Relaxed point defects in GaBO3 (R-3c)

Each is one defect in a periodic cell, named by the atoms that it adds and removes. Nearby atoms may have rearranged, and its site needn't be the most stable one. Unless it was free, the lattice is the bulk crystal's, which may come from another functional.

One O vacancy (B22Ga22O65), loosely relaxed in r2SCAN:
109
Lattice="-2.2861 -1.3199 9.4655 -9.1445 2.6398 -4.7328 2.2861 -9.2393 -4.7328" pbc="T T T"
Ga -6.855 -3.949 -7.105
O -3.004 -7.785 -5.902
B -6.726 -6.6 -5.92
B -2.303 -6.6 -5.916
O -7.456 -5.428 -5.925
O -5.263 -3.837 -5.93
O -7.761 -2.641 -5.915
Ga -4.649 -5.332 -4.775
Ga -6.86 -1.31 -4.723
O -1.378 -7.921 -3.551
B -0.001 -7.919 -3.551
O -3.887 -6.734 -3.558
O 0.688 -6.726 -3.553
O -1.603 -5.154 -3.557
O -8.243 -3.964 -3.554
O -3.679 -3.972 -3.565
B -2.306 -3.965 -3.565
O -8.466 1.192 -3.584
O 0.69 -9.11 -3.548
B -4.568 -7.928 -3.544
O -6.182 -5.152 -3.519
B -6.866 -3.957 -3.544
O -6.179 -2.767 -3.549
O -8.462 -1.194 -3.547
O -3.899 -1.188 -3.546
O -5.967 0.012 -3.536
Ga -6.864 -6.602 -2.365
Ga -2.278 -6.595 -2.372
Ga -4.571 -2.653 -2.381
Ga -6.937 1.389 -2.324
O -0.887 -9.24 -1.184
O -2.963 -8.046 -1.187
O -5.262 -6.478 -1.184
O -0.671 -6.488 -1.186
O -7.773 -5.281 -1.178
B -4.577 -5.282 -1.189
O -3.198 -5.284 -1.189
B 0.007 -5.287 -1.182
O -5.266 -4.09 -1.18
O -0.69 -4.098 -1.182
O -7.547 -2.505 -1.188
O -2.98 -2.514 -1.184
B -6.857 -1.309 -1.189
O -5.482 -1.319 -1.182
B -2.293 -1.32 -1.187
O -0.915 -1.321 -1.19
O -7.548 -0.115 -1.17
O -2.978 -0.125 -1.182
O -9.743 1.468 -1.178
Ga -4.567 -7.924 0.001
Ga 0.022 -7.93 -0.004
Ga -6.865 -3.951 0
Ga -2.286 -3.962 -0.006
Ga -9.142 -0.005 0.007
Ga -4.571 -0.005 0.002
O 0.688 -9.37 1.179
O -6.172 -7.781 1.188
O -1.598 -7.793 1.181
O -8.233 -6.604 1.196
B -6.856 -6.588 1.176
O -3.664 -6.596 1.181
B -2.285 -6.6 1.178
O -6.168 -5.398 1.174
O -1.598 -5.406 1.179
O -8.46 -3.828 1.178
O -3.88 -3.833 1.18
B -9.148 -2.636 1.186
O -5.946 -2.637 1.183
B -4.567 -2.638 1.185
O -1.381 -2.638 1.189
B -0.005 -2.642 1.173
O -8.459 -1.444 1.189
O -3.88 -1.446 1.186
O -6.168 0.12 1.196
O -8.231 1.327 1.169
Ga -2.291 -9.238 2.363
Ga -4.574 -5.272 2.367
Ga -0.003 -5.276 2.366
Ga -6.857 -1.33 2.378
Ga -2.266 -1.311 2.368
O -0.693 -9.109 3.549
O -3.211 -7.918 3.548
O -5.29 -6.734 3.536
O -0.696 -6.724 3.545
O -2.975 -5.147 3.547
O -5.481 -3.956 3.547
B -2.285 -3.954 3.549
O -9.835 -1.192 3.547
O -7.768 0.002 3.55
B -4.557 0.002 3.549
O -9.833 1.195 3.546
B -0.005 -7.915 3.55
B -6.857 -3.964 3.556
O -0.907 -3.957 3.551
O -7.548 -2.77 3.558
O -2.96 -2.754 3.554
O -5.249 -1.188 3.554
B -9.147 -0.001 3.551
Ga -2.293 -6.595 4.734
Ga -4.579 -2.64 4.739
O -1.382 -5.277 5.914
O -3.899 -4.088 5.913
O -1.602 -2.517 5.915
B -6.879 -1.313 5.931
O -3.665 -1.32 5.916
B -2.289 -1.323 5.916
O -6.177 -0.123 5.921
Ga -2.299 -3.971 7.1
Ga -2.293 -1.317 9.456

One O vacancy (B22Ga22O65, charge -2), relaxed in r2SCAN:
109
Lattice="-2.2861 -1.3199 9.4655 -9.1445 2.6398 -4.7328 2.2861 -9.2393 -4.7328" pbc="T T T"
Ga -6.837 -3.964 -7.119
O -7.404 -5.435 -6.011
O -5.273 -3.796 -5.982
B -6.482 -6.602 -5.927
B -2.311 -6.606 -5.911
O -7.761 -2.618 -5.924
O -2.998 -7.784 -5.836
Ga -4.861 -5.519 -4.807
Ga -6.847 -1.288 -4.722
O -8.524 1.13 -3.806
O 0.704 -9.112 -3.565
B 0.012 -7.922 -3.554
O 0.692 -6.724 -3.571
O -1.619 -5.155 -3.554
B -2.345 -3.972 -3.554
O -8.278 -3.929 -3.573
O -8.479 -1.208 -3.562
O -5.985 0.017 -3.565
B -4.542 -7.951 -3.462
O -1.359 -7.929 -3.529
O -3.701 -3.971 -3.521
B -6.901 -3.923 -3.474
O -6.194 -2.742 -3.547
O -3.904 -1.179 -3.538
O -3.858 -6.778 -3.42
O -6.236 -5.081 -3.315
Ga -2.274 -6.606 -2.357
Ga -4.578 -2.655 -2.385
Ga -6.859 -6.6 -2.345
Ga -7.146 1.551 -2.303
O -0.86 -9.243 -1.181
O -5.253 -6.46 -1.166
O -0.655 -6.479 -1.195
O -7.795 -5.271 -1.161
B -4.566 -5.273 -1.17
O -3.185 -5.282 -1.163
B 0.014 -5.272 -1.183
O -0.697 -4.088 -1.182
O -7.543 -2.535 -1.202
O -2.987 -2.513 -1.174
B -6.86 -1.324 -1.176
O -5.482 -1.333 -1.181
B -2.305 -1.32 -1.2
O -0.934 -1.317 -1.24
O -2.984 -0.122 -1.186
O -2.934 -8.063 -1.148
O -5.233 -4.07 -1.131
O -7.563 -0.166 -1.12
O -9.692 1.475 -1.105
Ga 0.117 -7.939 -0.055
Ga -4.559 -7.923 0.001
Ga -2.319 -3.966 0.007
Ga -6.854 -3.942 -0.002
Ga -9.123 0.015 0.018
Ga -4.587 0.003 0
O -6.154 -7.745 1.062
O -8.214 -6.576 1.105
B -6.836 -6.57 1.101
B -0.041 -2.668 1.092
O 0.696 -9.368 1.181
O -1.573 -7.798 1.172
O -3.644 -6.606 1.179
B -2.269 -6.613 1.174
O -6.164 -5.367 1.165
O -1.6 -5.408 1.176
O -8.466 -3.823 1.164
O -3.886 -3.832 1.215
O -1.418 -2.667 1.193
B -9.155 -2.635 1.177
O -5.939 -2.63 1.199
B -4.556 -2.626 1.206
O -8.459 -1.453 1.187
O -3.863 -1.44 1.199
O -6.152 0.086 1.227
O -8.206 1.298 1.251
Ga -2.304 -9.222 2.35
Ga -4.589 -5.306 2.378
Ga -0.02 -5.266 2.369
Ga -6.849 -1.332 2.383
Ga -2.18 -1.3 2.408
O -0.704 -9.106 3.531
O -5.282 -6.744 3.486
O -0.713 -6.72 3.547
B -6.857 -3.959 3.541
O -9.818 -1.205 3.488
B -9.14 -0.007 3.525
O -7.761 -0.006 3.548
O -9.837 1.182 3.505
O -3.202 -7.921 3.553
B -0.018 -7.909 3.551
O -2.984 -5.142 3.553
O -5.476 -3.956 3.557
B -2.286 -3.954 3.552
O -0.912 -3.964 3.552
O -2.952 -2.751 3.564
O -7.53 -2.749 3.552
O -5.228 -1.197 3.572
B -4.531 -0.011 3.569
Ga -0.009 -10.549 4.692
Ga -2.316 -6.601 4.729
Ga -4.585 -2.648 4.75
O -1.39 -5.281 5.906
O -3.909 -4.1 5.907
O -1.608 -2.513 5.912
B -6.912 -1.309 5.933
O -3.666 -1.31 5.906
B -2.288 -1.317 5.907
O -6.191 -0.124 5.933
Ga -2.303 -3.962 7.082

One O vacancy (B22Ga22O65, charge -1, atomic moments summing to 0.8 μB), relaxed in r2SCAN:
109
Lattice="-2.2861 -1.3199 9.4655 -9.1445 2.6398 -4.7328 2.2861 -9.2393 -4.7328" pbc="T T T"
Ga -6.847 -3.958 -7.11
O -7.411 -5.434 -5.964
O -5.27 -3.813 -5.952
O -3.01 -7.782 -5.876
B -6.587 -6.603 -5.927
B -2.314 -6.6 -5.916
O -7.764 -2.627 -5.92
Ga -4.758 -5.433 -4.808
Ga -6.854 -1.292 -4.719
O -8.498 1.162 -3.702
O 0.695 -9.109 -3.555
B 0.001 -7.919 -3.554
O 0.686 -6.724 -3.561
O -1.619 -5.156 -3.559
O -3.705 -3.98 -3.558
B -2.339 -3.974 -3.567
O -8.265 -3.943 -3.565
O -8.477 -1.201 -3.559
B -4.559 -7.938 -3.503
O -1.373 -7.925 -3.544
O -3.876 -6.754 -3.487
B -6.887 -3.939 -3.506
O -6.191 -2.752 -3.548
O -3.911 -1.179 -3.542
O -5.989 0.025 -3.541
O -6.212 -5.114 -3.412
Ga -6.865 -6.598 -2.355
Ga -2.285 -6.603 -2.367
Ga -4.579 -2.655 -2.388
Ga -7.048 1.479 -2.292
O -0.877 -9.24 -1.183
O -2.953 -8.055 -1.167
O -5.261 -6.469 -1.174
O -0.665 -6.482 -1.194
O -7.789 -5.273 -1.17
B -4.574 -5.278 -1.179
O -3.194 -5.282 -1.178
B 0.008 -5.278 -1.184
O -5.25 -4.079 -1.158
O -0.698 -4.092 -1.185
O -7.549 -2.519 -1.196
O -2.988 -2.515 -1.183
B -6.859 -1.317 -1.186
O -5.483 -1.328 -1.183
B -2.305 -1.321 -1.195
O -0.931 -1.321 -1.216
O -7.559 -0.143 -1.152
O -2.986 -0.123 -1.185
O -9.701 1.472 -1.147
Ga -4.571 -7.924 0.002
Ga 0.069 -7.933 -0.03
Ga -2.309 -3.965 0
Ga -6.859 -3.943 -0.003
Ga -9.134 0.004 0.01
Ga -4.587 0 -0.002
O -6.168 -7.766 1.125
O -8.226 -6.59 1.147
B -6.85 -6.58 1.136
B -0.027 -2.653 1.128
O 0.688 -9.37 1.177
O -1.587 -7.796 1.173
O -3.657 -6.602 1.179
B -2.28 -6.607 1.174
O -6.171 -5.381 1.168
O -1.602 -5.408 1.175
O -8.466 -3.825 1.171
O -3.887 -3.829 1.198
O -1.405 -2.653 1.187
B -9.156 -2.636 1.179
O -5.946 -2.631 1.192
B -4.565 -2.628 1.195
O -8.461 -1.45 1.186
O -3.872 -1.44 1.193
O -6.165 0.104 1.209
O -8.222 1.315 1.209
Ga -2.304 -9.227 2.354
Ga -4.585 -5.29 2.368
Ga -0.016 -5.27 2.367
Ga -6.856 -1.327 2.379
Ga -2.222 -1.304 2.389
O -0.704 -9.107 3.539
O -3.214 -7.918 3.549
B -0.016 -7.912 3.55
O -5.291 -6.734 3.512
O -0.71 -6.722 3.546
O -2.985 -5.142 3.548
B -6.859 -3.958 3.549
B -2.29 -3.952 3.549
O -0.914 -3.959 3.549
O -9.833 -1.199 3.514
B -9.149 -0.005 3.535
O -7.77 -0.002 3.547
O -9.841 1.188 3.522
O -5.48 -3.953 3.55
O -7.542 -2.757 3.554
O -2.96 -2.75 3.558
O -5.242 -1.192 3.563
B -4.548 -0.004 3.559
Ga -2.311 -6.599 4.73
Ga -4.588 -2.641 4.746
O -1.39 -5.28 5.909
O -3.916 -4.099 5.908
O -1.61 -2.514 5.91
B -6.908 -1.308 5.935
O -3.671 -1.314 5.911
B -2.294 -1.319 5.909
O -6.191 -0.123 5.928
Ga -2.307 -3.965 7.086
Ga -2.297 -1.315 9.439
